Relaxed structures from a DFT study of SiBr2I adsorbed on Si/Ti-terminated C54-TiSi2(131) (axes a < b < c)

They can include metastable forms and reference structures, such as a clean host or a free molecule. Learned potentials proposed many of the starting structures, and made any amorphous part.

A slab (Br2ISi49Ti24), relaxed in rev-vdW-DF2 with the first 36 atoms held:
76
Lattice="11.2998 0 0 -0.3276 9.7828 0 0 0 25" pbc="T T F"
Ti 2.534 0.134 6.02
Si -0.004 1.211 6
Si 8.731 2.317 6.04
Ti 6.192 3.394 6.02
Si 3.653 4.472 6
Si 1.088 5.578 6.04
Ti 9.849 6.655 6.02
Si 7.311 7.733 6
Si 4.746 8.839 6.04
Si 6.667 0.95 6.575
Si 4.103 2.057 6.615
Ti 1.564 3.134 6.596
Si 10.325 4.211 6.575
Si 7.76 5.317 6.615
Ti 5.221 6.395 6.596
Si 2.682 7.472 6.575
Si 0.117 8.578 6.615
Ti 8.879 9.656 6.596
Si 4.083 0.167 8.302
Si 1.518 1.274 8.342
Ti 10.279 2.351 8.322
Si 7.74 3.428 8.302
Si 5.175 4.535 8.342
Ti 2.636 5.612 8.322
Si 0.098 6.689 8.302
Si 8.832 7.796 8.342
Ti 6.294 8.873 8.322
Si 8.189 1.013 8.918
Ti 5.651 2.09 8.898
Si 3.112 3.168 8.878
Si 0.547 4.274 8.918
Ti 9.308 5.351 8.898
Si 6.769 6.428 8.878
Si 4.204 7.535 8.918
Ti 1.666 8.612 8.898
Si 10.427 9.69 8.878
Si 0.514 2.386 10.622
Ti 6.713 4.57 10.642
Si 4.169 5.655 10.613
Si 7.838 8.902 10.634
Si 5.593 0.267 10.697
Ti 3.044 1.334 10.685
Si 9.262 3.511 10.673
Si 1.622 6.785 10.687
Ti 10.362 7.853 10.677
Ti 9.734 1.037 11.206
Si 7.228 2.141 11.205
Ti 2.086 4.3 11.181
Si 10.896 5.406 11.181
Si 8.29 6.482 11.237
Ti 5.741 7.57 11.249
Si 3.238 8.676 11.188
Si 0.949 0.001 11.283
Si 4.618 3.262 11.273
Ti 7.125 0.293 12.906
Si 4.673 1.329 12.949
Ti 10.787 3.537 12.88
Si 8.328 4.565 12.878
Si 5.597 5.664 12.864
Ti 3.154 6.804 12.903
Si 0.699 7.806 12.907
Si 1.97 2.481 12.966
Si 9.325 9.003 12.992
Si 7.295 7.562 13.388
Ti 2.538 0.02 13.453
Si 11.262 1.06 13.497
Si 8.762 2.098 13.518
Ti 6.221 3.3 13.536
Si 3.551 4.316 13.483
Si 1.114 5.353 13.496
Ti 9.878 6.516 13.504
Si 4.68 8.706 13.511
Si 7.044 6.809 15.658
Br 9.449 6.607 16.075
I 6.448 4.226 16.182
Br 6.337 8.015 17.451

A slab (Br2ISi49Ti24), relaxed in rev-vdW-DF2 with the first 36 atoms held:
76
Lattice="11.2998 0 0 -0.3276 9.7828 0 0 0 25" pbc="T T F"
Ti 2.534 0.134 6.02
Si -0.004 1.211 6
Si 8.731 2.317 6.04
Ti 6.192 3.394 6.02
Si 3.653 4.472 6
Si 1.088 5.578 6.04
Ti 9.849 6.655 6.02
Si 7.311 7.733 6
Si 4.746 8.839 6.04
Si 6.667 0.95 6.575
Si 4.103 2.057 6.615
Ti 1.564 3.134 6.596
Si 10.325 4.211 6.575
Si 7.76 5.317 6.615
Ti 5.221 6.395 6.596
Si 2.682 7.472 6.575
Si 0.117 8.578 6.615
Ti 8.879 9.656 6.596
Si 4.083 0.167 8.302
Si 1.518 1.274 8.342
Ti 10.279 2.351 8.322
Si 7.74 3.428 8.302
Si 5.175 4.535 8.342
Ti 2.636 5.612 8.322
Si 0.098 6.689 8.302
Si 8.832 7.796 8.342
Ti 6.294 8.873 8.322
Si 8.189 1.013 8.918
Ti 5.651 2.09 8.898
Si 3.112 3.168 8.878
Si 0.547 4.274 8.918
Ti 9.308 5.351 8.898
Si 6.769 6.428 8.878
Si 4.204 7.535 8.918
Ti 1.666 8.612 8.898
Si 10.427 9.69 8.878
Si 0.517 2.392 10.623
Si 4.173 5.653 10.621
Si 7.84 8.902 10.643
Si 5.606 0.254 10.683
Ti 3.041 1.338 10.652
Si 9.258 3.508 10.68
Ti 6.706 4.581 10.681
Si 1.606 6.782 10.687
Ti 10.369 7.851 10.678
Ti 9.751 1.032 11.179
Si 7.224 2.134 11.204
Ti 2.086 4.306 11.179
Si 10.885 5.403 11.181
Ti 5.75 7.547 11.222
Si 3.228 8.674 11.185
Si 0.957 0.004 11.295
Si 4.609 3.268 11.255
Si 8.278 6.506 11.28
Si 4.608 1.331 12.813
Ti 10.782 3.529 12.888
Si 8.337 4.502 12.898
Ti 3.143 6.788 12.882
Si 0.691 7.813 12.913
Ti 7.079 0.289 12.956
Si 1.973 2.482 12.958
Si 5.61 5.696 12.977
Si 9.297 9.014 12.987
Ti 9.861 6.513 13.445
Si 7.353 7.506 13.433
Si 4.696 8.654 13.427
Ti 2.56 0.022 13.548
Si -0.031 1.04 13.498
Si 8.823 2.017 13.513
Si 3.543 4.314 13.482
Si 1.1 5.355 13.521
Ti 6.204 3.233 13.551
Si 6.247 0.71 15.305
I 3.604 0.534 16.117
Br 6.205 3.247 16.065
Br 6.932 9.747 17.19

A slab (Br2ISi49Ti24), relaxed in rev-vdW-DF2 with the first 36 atoms held:
76
Lattice="11.2998 0 0 -0.3276 9.7828 0 0 0 25" pbc="T T F"
Ti 2.534 0.134 6.02
Si -0.004 1.211 6
Si 8.731 2.317 6.04
Ti 6.192 3.394 6.02
Si 3.653 4.472 6
Si 1.088 5.578 6.04
Ti 9.849 6.655 6.02
Si 7.311 7.733 6
Si 4.746 8.839 6.04
Si 6.667 0.95 6.575
Si 4.103 2.057 6.615
Ti 1.564 3.134 6.596
Si 10.325 4.211 6.575
Si 7.76 5.317 6.615
Ti 5.221 6.395 6.596
Si 2.682 7.472 6.575
Si 0.117 8.578 6.615
Ti 8.879 9.656 6.596
Si 4.083 0.167 8.302
Si 1.518 1.274 8.342
Ti 10.279 2.351 8.322
Si 7.74 3.428 8.302
Si 5.175 4.535 8.342
Ti 2.636 5.612 8.322
Si 0.098 6.689 8.302
Si 8.832 7.796 8.342
Ti 6.294 8.873 8.322
Si 8.189 1.013 8.918
Ti 5.651 2.09 8.898
Si 3.112 3.168 8.878
Si 0.547 4.274 8.918
Ti 9.308 5.351 8.898
Si 6.769 6.428 8.878
Si 4.204 7.535 8.918
Ti 1.666 8.612 8.898
Si 10.427 9.69 8.878
Si 0.511 2.378 10.619
Ti 6.714 4.59 10.642
Si 4.171 5.657 10.603
Si 7.838 8.914 10.613
Si 5.578 0.265 10.678
Ti 3.047 1.337 10.683
Si 9.257 3.509 10.666
Si 1.623 6.769 10.683
Ti 10.357 7.834 10.696
Si 7.189 2.151 11.173
Ti 2.092 4.292 11.18
Si 10.889 5.376 11.166
Ti 5.738 7.585 11.215
Si 3.241 8.668 11.166
Si 0.658 9.743 11.194
Ti 9.725 1.036 11.348
Si 4.612 3.277 11.273
Si 8.264 6.52 11.286
Ti 7.115 0.276 12.857
Si 4.675 1.341 12.945
Ti 10.79 3.512 12.921
Si 8.315 4.594 12.886
Si 5.62 5.71 12.851
Ti 3.165 6.806 12.892
Si 0.726 7.795 12.919
Si 1.996 2.469 12.953
Si 9.227 8.877 13.043
Si 0.099 0.849 13.395
Si 8.557 2.204 13.422
Ti 2.239 9.773 13.423
Si 3.568 4.311 13.473
Si 1.144 5.347 13.478
Ti 9.932 6.445 13.476
Si 4.693 8.711 13.5
Ti 6.178 3.344 13.557
Si 7.059 7.655 13.611
Si 8.1 6.243 15.248
I 10.448 2.408 15.6
Br 6.693 4.344 15.947
Br 8.039 7.372 17.241

A slab (Br2ISi49Ti24), relaxed in rev-vdW-DF2 with the first 36 atoms held:
76
Lattice="11.2998 0 0 -0.3276 9.7828 0 0 0 25" pbc="T T F"
Ti 2.534 0.134 6.02
Si -0.004 1.211 6
Si 8.731 2.317 6.04
Ti 6.192 3.394 6.02
Si 3.653 4.472 6
Si 1.088 5.578 6.04
Ti 9.849 6.655 6.02
Si 7.311 7.733 6
Si 4.746 8.839 6.04
Si 6.667 0.95 6.575
Si 4.103 2.057 6.615
Ti 1.564 3.134 6.596
Si 10.325 4.211 6.575
Si 7.76 5.317 6.615
Ti 5.221 6.395 6.596
Si 2.682 7.472 6.575
Si 0.117 8.578 6.615
Ti 8.879 9.656 6.596
Si 4.083 0.167 8.302
Si 1.518 1.274 8.342
Ti 10.279 2.351 8.322
Si 7.74 3.428 8.302
Si 5.175 4.535 8.342
Ti 2.636 5.612 8.322
Si 0.098 6.689 8.302
Si 8.832 7.796 8.342
Ti 6.294 8.873 8.322
Si 8.189 1.013 8.918
Ti 5.651 2.09 8.898
Si 3.112 3.168 8.878
Si 0.547 4.274 8.918
Ti 9.308 5.351 8.898
Si 6.769 6.428 8.878
Si 4.204 7.535 8.918
Ti 1.666 8.612 8.898
Si 10.427 9.69 8.878
Si 0.514 2.395 10.621
Si 4.183 5.641 10.645
Ti 10.354 7.858 10.646
Si 7.831 8.914 10.623
Si 5.6 0.247 10.68
Ti 3.049 1.318 10.683
Si 9.246 3.523 10.689
Ti 6.71 4.593 10.682
Si 1.623 6.77 10.676
Ti 9.726 1.046 11.178
Si 7.227 2.144 11.181
Ti 2.091 4.285 11.227
Si 10.866 5.414 11.19
Ti 5.767 7.555 11.18
Si 3.242 8.652 11.204
Si 0.948 0.011 11.251
Si 4.62 3.244 11.274
Si 8.273 6.528 11.299
Si 0.622 7.846 12.773
Ti 7.123 0.27 12.887
Si 4.676 1.241 12.903
Ti 10.784 3.523 12.882
Si 8.336 4.562 12.924
Si 1.948 2.425 12.982
Si 5.639 5.76 12.998
Ti 3.082 6.811 12.965
Si 9.285 9.003 12.955
Ti 6.204 3.255 13.441
Si 3.699 4.234 13.421
Si 1.05 5.364 13.44
Si 11.179 1.048 13.483
Si 8.741 2.096 13.518
Si 7.282 7.567 13.505
Si 4.827 8.547 13.512
Ti 9.89 6.551 13.561
Ti 2.219 9.736 13.552
Si 2.074 7.191 15.272
Br 10.927 7.089 15.924
I 2.467 0.132 16.265
Br 2.933 6.282 17.162

A slab (Br2ISi49Ti24), relaxed in rev-vdW-DF2 with the first 36 atoms held:
76
Lattice="11.2998 0 0 -0.3276 9.7828 0 0 0 25" pbc="T T F"
Ti 2.534 0.134 6.02
Si -0.004 1.211 6
Si 8.731 2.317 6.04
Ti 6.192 3.394 6.02
Si 3.653 4.472 6
Si 1.088 5.578 6.04
Ti 9.849 6.655 6.02
Si 7.311 7.733 6
Si 4.746 8.839 6.04
Si 6.667 0.95 6.575
Si 4.103 2.057 6.615
Ti 1.564 3.134 6.596
Si 10.325 4.211 6.575
Si 7.76 5.317 6.615
Ti 5.221 6.395 6.596
Si 2.682 7.472 6.575
Si 0.117 8.578 6.615
Ti 8.879 9.656 6.596
Si 4.083 0.167 8.302
Si 1.518 1.274 8.342
Ti 10.279 2.351 8.322
Si 7.74 3.428 8.302
Si 5.175 4.535 8.342
Ti 2.636 5.612 8.322
Si 0.098 6.689 8.302
Si 8.832 7.796 8.342
Ti 6.294 8.873 8.322
Si 8.189 1.013 8.918
Ti 5.651 2.09 8.898
Si 3.112 3.168 8.878
Si 0.547 4.274 8.918
Ti 9.308 5.351 8.898
Si 6.769 6.428 8.878
Si 4.204 7.535 8.918
Ti 1.666 8.612 8.898
Si 10.427 9.69 8.878
Si 0.506 2.393 10.648
Ti 6.702 4.576 10.644
Si 4.194 5.665 10.614
Si 7.832 8.923 10.644
Si 5.585 0.265 10.701
Ti 3.04 1.346 10.677
Si 9.276 3.499 10.674
Si 1.608 6.767 10.681
Ti 10.374 7.845 10.678
Ti 2.113 4.298 11.126
Si 7.185 2.13 11.193
Si 4.615 3.271 11.248
Si 10.878 5.384 11.191
Si 8.284 6.508 11.183
Si 3.209 8.676 11.154
Si 0.937 0.01 11.3
Ti 9.723 1.033 11.252
Ti 5.745 7.581 11.282
Si 8.252 4.584 12.809
Si 4.619 1.377 12.93
Ti 3.152 6.791 12.864
Si 0.69 7.809 12.909
Ti 7.128 0.243 12.981
Si 1.971 2.536 12.973
Ti 10.767 3.61 13.009
Si 5.607 5.697 12.969
Si 9.347 8.968 12.998
Si 7.427 7.398 13.323
Ti 2.497 0.049 13.441
Si 8.707 2.186 13.385
Si 1.231 5.329 13.421
Si 4.536 8.758 13.374
Si 0.013 1.07 13.49
Ti 6.188 3.285 13.538
Si 3.59 4.319 13.469
Ti 9.882 6.463 13.515
Si 8.23 1.681 15.707
Br 6.478 9.478 15.653
I 10.078 4.893 15.773
Br 6.339 3.321 16.052
